Relaxed crystal structures

Ag2AlO2 (R-3m), relaxed in r2SCAN:
{"group": "R-3m", "cell": {"a": 2.864, "c": 24.72}, "sites": [["Al", "3a", 0, 0, 0], ["Ag", "6c", 0, 0, 0.2135], ["O", "6c", 0, 0, 0.3729]]}

Ag2AlO2 (P-3m1), relaxed in r2SCAN:
{"group": "P-3m1", "cell": {"a": 2.869, "c": 8.601}, "sites": [["Al", "1a", 0, 0, 0], ["O", "2d", "1/3", "2/3", 0.1115], ["Ag", "2d", "1/3", "2/3", 0.3641]]}

Pb2Al3O6 (C2/c), relaxed in r2SCAN:
{"group": "C2/c", "cell": {"a": 4.904, "b": 8.483, "c": 14.497, "beta": 97.22}, "sites": [["Al", "4e", 0, 0.0844, 0.25], ["Al", "4e", 0, 0.4149, 0.25], ["Al", "4e", 0, 0.7534, 0.25], ["Pb", "8f", 0.7266, 0.0835, 0.4412], ["O", "8f", 0.3721, 0.084, 0.3215], ["O", "8f", 0.3542, 0.4228, 0.3174], ["O", "8f", 0.353, 0.7459, 0.3173]]}

Co3Al2O8 (R-3m), relaxed in r2SCAN:
{"group": "R-3m", "cell": {"a": 5.587, "c": 13.32}, "sites": [["Co", "9e", 0.5, 0, 0], ["Al", "6c", 0, 0, 0.1174], ["O", "6c", 0, 0, 0.2552], ["O", "18h", 0.1727, 0.8273, 0.0752]]}

Na2AlO2 (R-3m), relaxed in r2SCAN:
{"group": "R-3m", "cell": {"a": 2.917, "c": 25.454}, "sites": [["Al", "3a", 0, 0, 0], ["Na", "6c", 0, 0, 0.2292], ["O", "6c", 0, 0, 0.3722]]}

Li3AlO2 (P-3m1), relaxed in r2SCAN:
{"group": "P-3m1", "cell": {"a": 2.818, "c": 10.065}, "sites": [["Al", "1a", 0, 0, 0], ["O", "2d", "1/3", "2/3", 0.1005], ["Li", "2d", "2/3", "1/3", 0.2361], ["Li", "1b", 0, 0, 0.5]]}

Li3Al2O4 (P-3m1), relaxed in r2SCAN:
{"group": "P-3m1", "cell": {"a": 2.802, "c": 24.234}, "sites": [["Li", "1a", 0, 0, 0], ["O", "2d", "1/3", "2/3", 0.0554], ["Al", "2d", "2/3", "1/3", 0.0974], ["O", "2c", 0, 0, 0.1393], ["Li", "2d", "1/3", "2/3", 0.1947], ["O", "2d", "2/3", "1/3", 0.2502], ["Al", "2c", 0, 0, 0.2921], ["O", "2d", "1/3", "2/3", 0.3339], ["Li", "2d", "2/3", "1/3", 0.3902], ["Li", "1b", 0, 0, 0.5]]}

Li4AlO2 (R-3m), relaxed in r2SCAN:
{"group": "R-3m", "cell": {"a": 2.828, "c": 37.998}, "sites": [["Al", "3a", 0, 0, 0], ["O", "6c", 0, 0, 0.3068], ["Li", "6c", 0, 0, 0.3958], ["Li", "6c", 0, 0, 0.1323]]}

Na3AlO2 (P-3m1), relaxed in r2SCAN:
{"group": "P-3m1", "cell": {"a": 2.966, "c": 11.684}, "sites": [["Al", "1a", 0, 0, 0], ["O", "2d", "1/3", "2/3", 0.0839], ["Na", "2d", "2/3", "1/3", 0.2258], ["Na", "1b", 0, 0, 0.5]]}

Na9Al7O14 (P-3m1), relaxed in r2SCAN:
{"group": "P-3m1", "cell": {"a": 2.882, "c": 43.285}, "sites": [["Al", "1a", 0, 0, 0], ["O", "2d", "1/3", "2/3", 0.023], ["Na", "2d", "2/3", "1/3", 0.0609], ["O", "2c", 0, 0, 0.0987], ["Al", "2d", "1/3", "2/3", 0.1218], ["O", "2d", "2/3", "1/3", 0.1448], ["Na", "2c", 0, 0, 0.1827], ["O", "2d", "1/3", "2/3", 0.2205], ["Al", "2d", "2/3", "1/3", 0.2436], ["O", "2c", 0, 0, 0.2666], ["Na", "2d", "1/3", "2/3", 0.3044], ["O", "2d", "2/3", "1/3", 0.3423], ["Al", "2c", 0, 0, 0.3653], ["O", "2d", "1/3", "2/3", 0.3884], ["Na", "2d", "2/3", "1/3", 0.4268], ["Na", "1b", 0, 0, 0.5]]}

AlW2O6 (P-1), relaxed in r2SCAN:
{"group": "P-1", "cell": {"a": 10.533, "b": 7.107, "c": 5.693, "alpha": 66.46, "beta": 90.33, "gamma": 73.88}, "sites": [["W", "2i", 0.0086, 0.9962, 0.2205], ["W", "2i", -0.0003, 0.4823, 0.2836], ["W", "2i", 0.3432, 0.8279, 0.0596], ["W", "2i", 0.3399, 0.8295, 0.6083], ["Al", "2i", 0.6589, 0.6657, 0.4183], ["Al", "2i", 0.6802, 0.6654, 0.918], ["O", "2i", 0.1882, 0.9024, 0.8016], ["O", "2i", 0.4906, 0.7609, 0.8672], ["O", "2i", 0.2051, 0.8948, 0.2945], ["O", "2i", 0.4706, 0.7639, 0.3689], ["O", "2i", 0.85, 0.5676, 0.4672], ["O", "2i", 0.8704, 0.5644, 0.9676], ["O", "2i", 0.005, 0.2273, 0.8886], ["O", "2i", 0.0024, 0.1906, 0.4048], ["O", "2i", 0.6694, 0.8666, 0.0718], ["O", "2i", 0.6713, 0.8665, 0.5638], ["O", "2i", 0.6676, 0.4655, 0.2637], ["O", "2i", 0.6662, 0.4663, 0.7722]]}

AlReO4 (C2/m), relaxed in r2SCANh:
{"group": "C2/m", "cell": {"a": 9.115, "b": 5.564, "c": 4.577, "beta": 93.06}, "sites": [["Re", "4g", 0, 0.2797, 0], ["Al", "4i", 0.2358, 0, 0.5114], ["O", "8j", 0.1503, 0.2583, 0.3038], ["O", "4i", 0.3821, 0, 0.2219], ["O", "4i", 0.0955, 0, 0.8037]]}

AlReO4 (P21/c), relaxed in r2SCAN:
{"group": "P2_1/n", "cell": {"a": 5.325, "b": 4.592, "c": 11.107, "beta": 121.23}, "sites": [["Re", "4e", -0.0031, 0.0122, 0.1091], ["Al", "4e", 0.9679, 0.0224, 0.3666], ["O", "4e", 0.2411, 0.2299, 0.0598], ["O", "4e", 0.2044, 0.1915, 0.5457], ["O", "4e", 0.1941, 0.2145, 0.2985], ["O", "4e", 0.8018, 0.8235, 0.1968]]}
